Relaxed crystal structures

CdNi2F6 (P42/mnm), relaxed in r2SCAN+U:
{"group": "P4_2/mnm", "cell": {"a": 4.822, "c": 9.608}, "sites": [["Cd", "2a", 0, 0, 0], ["Ni", "4e", 0, 0, 0.3323], ["F", "4f", 0.3203, 0.3203, 0], ["F", "8j", 0.2947, 0.2947, 0.3195]]}

NiAcF6 (C2/m), relaxed in r2SCAN+U:
{"group": "C2/m", "cell": {"a": 5.969, "b": 7.012, "c": 4.939, "beta": 102.94}, "sites": [["Ni", "2a", 0, 0, 0], ["Ac", "2d", 0, 0.5, 0.5], ["F", "4i", 0.2841, 0, 0.9457], ["F", "8j", 0.1084, 0.1817, 0.2872]]}
